Relaxed structures from a DFT study of an O vacancy near the interface of amorphous HfO2 on amorphous InGa3Zn2O8

They can include metastable forms and reference structures, such as a clean host or a free molecule. Learned potentials proposed many of the starting structures, and made any amorphous part.

A periodic cell (Ga60Hf80In20O319Zn40, charge +2), relaxed in HSE06:
519
Lattice="11 11 0 -11 11 0 0 0 25.96" pbc="T T T"
O -4.763 8.436 0.003
O 6.267 8.396 0.026
Ga 0.836 4.828 0.147
Ga 0.867 15.884 0.174
O 0.596 1.318 0.394
O 0.641 12.353 0.382
Ga 1.79 9.344 0.554
Ga -9.206 9.398 0.571
O 4.515 5.744 0.73
O -6.699 10.996 0.671
O 4.282 10.98 0.672
O 4.482 16.763 0.729
O -0.741 5.834 0.921
O 0.448 8.105 0.873
O -7.584 8.474 0.917
O 3.43 8.454 0.9
O -0.723 16.884 0.937
O 0.452 19.15 0.856
Zn -6.237 12.891 1.005
Zn 4.767 12.891 0.975
In -1.276 2.431 1.085
In -1.239 13.446 1.105
O -3.276 9.961 1.292
O 7.71 9.963 1.31
O 1.807 5.514 1.62
O -3.834 5.847 1.676
Zn -3.941 7.975 1.747
Zn -3.701 11.841 1.686
Zn 7.288 11.848 1.718
O 1.818 16.541 1.665
O -3.819 16.853 1.747
Zn 7.064 7.969 1.796
In -1.205 9.791 1.809
In 9.774 9.803 1.843
O 1.069 10.376 1.944
O -9.97 10.389 1.978
Zn 5.68 15.592 2.039
Ga -6.506 9.786 2.095
Ga 4.496 9.768 2.101
Ga -9.621 12.294 2.138
Ga 1.418 12.291 2.125
O 6.219 13.63 2.128
Zn -5.302 15.565 2.083
O -7.872 13.026 2.18
O 3.167 13.029 2.188
O -4.782 13.62 2.152
Ga 0.506 6.764 2.253
O -2.022 7.772 2.343
Ga 0.495 17.798 2.26
O 0.557 3.021 2.368
In 3.464 6.765 2.407
O 0.619 14.03 2.391
In 3.45 17.784 2.449
O -2.003 18.781 2.383
Ga -2.129 5.649 2.51
O -1.622 11.846 2.455
O 9.325 11.864 2.479
O -2.068 3.748 2.567
Zn 2.554 3.847 2.639
O -2.077 14.732 2.563
Ga -2.103 16.619 2.566
Zn 2.625 14.852 2.688
O -5.786 8.091 2.848
O 5.217 8.066 2.863
O -5.231 11.06 2.974
O 5.778 11.051 2.998
O 1.729 7.832 3.135
O 1.704 18.872 3.145
O 4.177 4.897 3.331
O 4.23 15.924 3.359
O -0.437 5.817 3.533
O 3.358 10.15 3.5
O -7.657 10.179 3.491
O -0.396 16.794 3.541
Zn -3.436 13.863 3.608
Zn 7.525 13.933 3.59
Ga 1.521 9.643 3.714
Ga -9.488 9.674 3.737
Zn -6.962 12.03 3.701
Zn 4.051 12.01 3.7
Ga 0.059 4.061 3.837
Ga 0.183 15.076 3.876
O -0.704 9.622 3.967
O -0.741 20.653 4.002
O 1.185 11.73 4.074
O -9.85 11.771 4.103
O -2.846 6.053 4.29
O -2.763 17.035 4.374
O 1.805 4.279 4.507
In -1.981 7.96 4.477
Ga 6.725 10.632 4.492
Ga -4.263 10.675 4.461
In -0.903 11.782 4.474
In 10.063 11.791 4.509
In -1.987 18.98 4.511
O 1.913 15.286 4.567
Ga 5.429 7.825 4.719
Ga -5.563 7.902 4.692
O -3.923 8.913 4.703
O 7.056 8.863 4.709
O 3.503 6.909 4.855
O -2.975 11.989 4.886
O 3.468 17.917 4.86
O -0.796 2.954 5.035
O 8.018 11.917 4.988
O -0.694 13.935 5.015
Ga 3.361 5.054 5.059
O -4.377 14.576 5.088
O 6.592 14.562 5.1
Ga 3.477 16.073 5.142
O 3.699 12.929 5.298
O -7.326 13.007 5.266
Ga -3.823 5.205 5.541
O 1.606 9.274 5.578
Ga -3.754 16.175 5.606
O 1.58 20.306 5.587
O 5.909 6.399 5.748
O -5.13 6.463 5.709
O -5.147 11.325 5.948
O 5.869 11.196 6.021
In 1.916 12.202 6.005
In -9.112 12.322 6.01
Ga 2.772 8.02 6.1
Zn -5.928 13.94 6.142
Ga 2.758 19.05 6.089
Zn 5.057 13.903 6.185
O -6.444 8.738 6.304
O -1.305 7.902 6.443
O 4.576 8.638 6.397
O -0.172 11.301 6.544
O -1.336 18.943 6.489
O -0.204 0.352 6.6
Zn -0.014 9.31 6.638
O 3.935 4.547 6.738
Ga -3.545 12.203 6.701
Zn -0.008 20.345 6.687
Ga -0.599 3.414 6.792
Ga 7.431 12.091 6.783
Ga -0.482 14.363 6.777
O 4.066 15.55 6.838
Ga 4.743 10.336 7.145
Ga -6.285 10.434 7.054
O -0.341 16.172 7.084
O 1.04 2.721 7.311
O -3.133 5.214 7.275
O -0.555 5.166 7.258
O 1.108 13.622 7.319
Zn 5.575 7.14 7.444
Zn -5.365 7.276 7.397
O -8.003 11.047 7.367
O 3.03 10.962 7.391
O -1.89 13.267 7.415
O -3.034 16.183 7.37
Ga -1.704 17.498 7.528
O -1.921 2.334 7.618
Ga -1.964 6.641 7.605
O 6.319 13.32 7.59
O -4.636 13.456 7.553
O 2.145 7.333 7.688
O -2.736 10.796 7.715
O 2.061 18.415 7.671
O 8.284 10.757 7.844
Ga -1.112 11.623 8.145
Zn 1.111 16.756 8.085
Zn 0.8 5.988 8.211
O -3.623 7.685 8.225
Ga 9.892 11.65 8.223
O 7.239 7.624 8.355
Ga 3.708 4.683 8.569
O 0.428 9.728 8.634
O -5.252 10.416 8.554
In -3.339 3.645 8.681
O 5.754 10.384 8.668
In -2.991 14.543 8.745
O 0.392 20.792 8.679
Ga -3.577 9.474 8.798
Ga 4.252 15.695 8.767
O -6.45 6.723 8.894
Ga 7.415 9.409 8.853
Ga 2.211 10.261 8.884
Ga -8.829 10.387 8.879
O 4.643 6.318 8.992
Zn 1.895 13.552 8.992
Zn 1.61 2.625 9.066
Zn -5.446 12.559 9.096
O -7.284 13.941 9.095
O -0.843 6.906 9.201
Zn 5.447 12.579 9.216
O 3.842 13.893 9.17
O -0.855 17.883 9.193
Ga 2.844 18.433 9.409
O 2.222 5.469 9.543
Ga 2.825 7.338 9.47
O 3.516 9.077 9.521
O 2.419 16.472 9.542
O -7.593 9.224 9.592
O 6.016 15.709 9.58
O -1.142 14.842 9.666
Ga -0.324 8.656 9.978
O 1.984 11.692 9.974
O -9.085 11.82 9.966
O -1.109 11.969 9.969
O -3.849 13.215 10.018
Ga -0.265 19.656 10.023
O -2.082 9.366 10.061
O 9.884 11.954 10.07
O 7.122 13.157 10.148
In -4.68 6.72 10.194
In 6.439 6.749 10.205
O 8.929 9.177 10.159
O -2.159 4.209 10.435
Ga -1.274 16.517 10.366
O -4.589 8.918 10.463
O 1.347 7.845 10.582
O 6.463 8.866 10.556
Ga -6.157 9.948 10.636
O -6.184 11.763 10.645
O 1.33 18.788 10.598
Ga -1.478 5.898 10.704
Ga 4.846 9.893 10.658
O -3.109 16.366 10.722
O 1.085 3.189 10.802
O 4.803 11.701 10.791
O 1.448 14.124 10.79
Zn 0.448 11.274 11.014
Ga 8.302 12.103 11.029
Ga -2.715 12.203 10.989
In -7.638 13.078 11.122
O -2.859 6.937 11.186
Zn -10.501 11.488 11.201
In 3.328 13.027 11.286
Ga 1.962 15.907 11.348
Ga 1.807 4.831 11.502
O 3.544 4.102 11.614
Ga -3.058 8.949 11.619
Zn 7.289 14.616 11.609
O -0.07 5.379 11.743
Ga 7.945 9.133 11.73
O 0.005 16.233 11.65
O -0.022 9.508 11.805
In -0.406 14.008 11.757
O 3.603 15.071 11.761
O 0.091 20.616 11.842
O 5.281 6.534 11.865
O -5.897 6.732 11.893
In -0.663 3.176 12.15
O -3.327 10.936 12.186
O 7.637 10.856 12.232
O 4.516 9.283 12.345
O -2.315 13.433 12.281
O -6.451 9.504 12.38
Ga 1.123 8.057 12.479
O 8.427 13.204 12.53
Zn -3.208 15.175 12.458
Ga 1.13 19.024 12.487
Ga 4.8 4.964 12.571
Ga 4.802 16.11 12.573
O 0.119 12.138 12.71
O 2.081 6.375 12.808
O 2.074 17.267 12.781
O 0.117 1.332 12.925
O -8.085 12.097 12.876
O 7.702 7.915 12.998
O 2.958 11.995 13.031
Zn 5.741 7.989 13.148
O 6.304 15.202 13.071
Zn -5.321 8.153 13.174
O -4.926 14.819 13.182
O 1.308 3.833 13.332
O -3.408 8.451 13.317
Zn -0.648 10.415 13.432
O -0.396 18.39 13.374
O -0.409 7.473 13.478
Zn 10.411 10.457 13.468
O 0.945 14.558 13.473
Zn 3.541 10.205 13.63
Zn -7.614 10.298 13.572
O -1.747 15.606 13.695
Hf 0.127 16.462 13.818
O -1.259 4.227 13.893
Hf 0.229 5.599 13.939
O 2.107 8.665 14.017
O 2.15 19.608 13.994
Hf 1.79 2.105 14.132
Hf -3.665 11.721 14.14
Hf 7.421 11.936 14.167
Hf 1.523 12.767 14.175
O 4.242 5.312 14.324
O 4.264 16.238 14.394
Zn -2.059 7.691 14.476
Zn -2.052 18.475 14.467
Hf 3.179 6.991 14.69
O -2.089 10.677 14.722
O 8.882 10.736 14.691
Hf 3.132 17.902 14.691
O 5.745 13.111 14.794
O -6.064 7.863 14.947
O 4.949 7.996 14.901
O -5.321 12.816 14.936
O 0.503 10.792 15.018
Hf 5.711 15.082 15.133
O 0.355 21.537 15.125
O -2.52 13.145 15.241
Hf -5.74 14.783 15.21
O -4.79 10.437 15.255
O 6.106 10.672 15.25
O 1.571 16.696 15.283
O 1.665 5.771 15.382
O -7.922 10.8 15.41
O 8.558 13.172 15.387
O -7.816 13.914 15.438
O 3.273 10.614 15.515
O 3.001 13.468 15.521
O -1.008 16.915 15.624
O -3.696 5.102 15.719
O -0.898 5.966 15.698
Hf -2.158 15.163 15.736
O -4.006 15.921 15.657
O 0.697 1.958 15.818
Hf -1.868 4.153 15.875
O 0.454 13.066 15.875
O 7.94 8.001 16.01
O -2.936 7.927 16.141
Hf 10.009 11.812 16.108
Hf -1.111 11.866 16.119
Hf 4.551 12.029 16.123
Hf 1.559 9.472 16.163
Hf 1.561 20.41 16.175
Hf -6.27 11.553 16.328
Hf -4.804 8.676 16.412
Hf 6.128 8.9 16.419
O 2.748 7.753 16.585
O 2.707 18.652 16.573
O -0.026 19.059 16.727
O 0.017 8.137 16.767
O -0.006 4.024 17.018
O -0.103 15.078 17.012
Hf 0.592 17.122 17.021
Hf 0.683 6.216 17.12
O 5.382 14.967 17.113
Hf 1.929 3.006 17.185
Hf 1.79 13.972 17.178
O -5.747 14.963 17.204
O 5.455 7.196 17.52
O -6.228 9.741 17.482
O -0.993 10.401 17.521
O 10.03 10.351 17.505
O -5.481 7.151 17.628
O 5.893 12.192 17.623
O -4.915 12.159 17.712
O -2.628 15.305 17.689
Hf -1.911 19.456 17.692
O -2.532 4.211 17.789
Hf -1.878 8.496 17.817
O -7.437 12.732 17.794
Hf -4.282 16.571 17.823
O -1.364 1.78 17.904
Hf -4.13 5.539 17.911
O 4.898 9.708 17.928
O 7.436 9.657 17.901
O -8.876 10.079 17.905
O 2.087 10.158 17.881
O -1.53 12.856 17.874
O 3.447 12.869 17.913
O 2.182 4.847 18.024
O -3.624 9.569 18.024
O 2.114 15.844 17.969
Hf -7.341 8.055 18.434
Hf 3.681 8.058 18.45
O 0.985 12.765 18.621
O -2.82 17.839 18.621
O 1.19 1.865 18.657
O -2.747 6.797 18.706
Hf 5.236 13.796 18.846
Hf -0.868 3.58 18.93
O -0.236 5.702 18.918
Hf -5.709 13.774 18.877
Hf -0.989 14.674 18.859
O -0.278 16.786 18.886
O 1.659 7.485 18.984
O 1.678 18.556 19.033
Hf 6.356 10.908 19.217
Hf -0.846 11.492 19.239
Hf -4.43 11 19.348
Hf 10.023 11.331 19.285
Hf -8.301 11.489 19.316
Hf 2.641 11.486 19.354
O -4.918 15.71 19.501
O 6.148 15.651 19.534
O -0.923 19.45 19.524
O -0.857 8.371 19.582
O 3.822 17.373 19.621
O 3.85 6.433 19.681
O 6.881 13.043 19.805
Hf 1.792 5.603 19.947
O -4.027 13.085 19.876
Hf 1.753 16.64 19.896
O -7.516 9.415 20.007
O -6.319 11.927 19.981
O 4.587 11.923 20.005
O 3.229 9.402 20.087
O 8.297 10.78 20.117
O 0.78 10.748 20.195
O -10.216 10.761 20.161
O -2.524 10.805 20.153
O -2.178 15.549 20.229
O -2.083 4.455 20.319
O 0.699 14.928 20.294
O -1.066 2.006 20.445
O 0.759 3.884 20.371
Hf -1.592 17.508 20.414
Hf -1.525 6.448 20.477
Hf 0.96 8.746 20.537
O -1.156 13.123 20.463
O -6.845 14.411 20.451
O 4.155 14.437 20.455
Hf 0.874 19.753 20.515
O 6.09 9.735 20.937
O -4.773 9.779 20.972
O 2.317 12.625 21.146
Hf 4.738 5.304 21.205
O -8.582 12.509 21.162
Hf 4.692 16.322 21.213
O 0.418 6.747 21.284
O -2.911 7.664 21.341
Hf -3.361 14.293 21.331
Hf 7.508 14.301 21.25
O 0.359 17.802 21.265
O -2.985 18.685 21.314
Hf 0.617 2.219 21.503
Hf 0.529 13.357 21.547
O 2.625 16.62 21.729
O 2.672 5.584 21.764
Hf -2.815 9.606 21.835
Hf 8.033 9.624 21.812
Hf 4.335 9.032 21.88
Hf -6.575 9.069 21.851
O -0.797 20.481 21.909
O -4.408 4.928 22.032
O -5.718 7.194 21.983
O 5.27 7.172 22.03
O -0.663 9.427 21.976
Hf -6.767 13.004 22.042
Hf 4.159 13.008 22.025
O -4.378 15.906 22.025
O 2.286 19.464 22.061
O 2.278 8.41 22.151
O -1.886 5.715 22.531
O -6.703 10.97 22.543
O 4.179 10.956 22.531
O -4.755 13.166 22.534
O 6.166 13.163 22.507
O -1.896 16.705 22.45
O -2.36 2.787 22.87
O -6.758 14.965 22.92
O 4.183 14.986 22.908
Hf -3.778 6.696 22.964
O -2.282 13.835 22.972
Hf -3.78 17.673 22.953
O 0.493 3.396 23.116
Hf 1.628 6.741 23.093
O 0.465 14.521 23.144
Hf 1.637 17.813 23.056
O 0.427 0.897 23.228
O 0.423 11.966 23.244
O -3.848 8.747 23.452
O 7.162 8.704 23.498
O -2.275 10.729 23.502
O 8.615 10.766 23.48
Hf -0.406 21.159 23.717
Hf -1.315 4.274 23.789
Hf -0.27 10.149 23.776
Hf -1.357 15.424 23.894
O 0.381 8.189 24.015
O -6.759 8.921 24.004
O 4.255 8.926 24.022
O -7.816 12.701 24.019
O 3.153 12.717 24.042
O 0.341 19.251 23.958
O 3.092 6.344 24.428
Hf -3.894 13.232 24.438
Hf 7.079 13.22 24.386
O 3.086 17.378 24.392
O 0.278 5.759 24.481
O -5.233 5.988 24.473
O 5.792 5.972 24.481
O 0.314 16.831 24.5
Hf -7.045 10.856 24.57
Hf 3.907 10.864 24.566
Hf 1.279 2.124 24.676
O -4.889 11.324 24.719
O 6.049 11.325 24.69
Hf 1.254 13.214 24.67
O -2.51 17.588 24.722
Hf 4.126 4.477 24.8
O -2.604 6.765 24.77
Hf 4.128 15.508 24.789
O -2.963 3.964 24.981
O 1.897 10.285 24.958
O -9.043 10.353 24.998
Hf -3.481 9.94 25.126
Hf 7.468 9.956 25.149
O -2.988 14.973 25.059
Hf 4.629 7.457 25.347
Hf -0.82 7.341 25.386
Hf -6.394 7.476 25.362
O -5.589 14.014 25.428
O 5.414 14.032 25.401
Hf -0.806 18.384 25.382
O -0.342 3.463 25.502
O 2.312 3.794 25.467
O -1.367 9.427 25.504
O -0.33 14.531 25.544
O 2.324 14.847 25.48
O -1.438 20.418 25.474
Zn -3.764 5.507 25.769
Zn -3.789 16.525 25.832
O -2.766 12.344 25.907
O 8.182 12.328 25.889
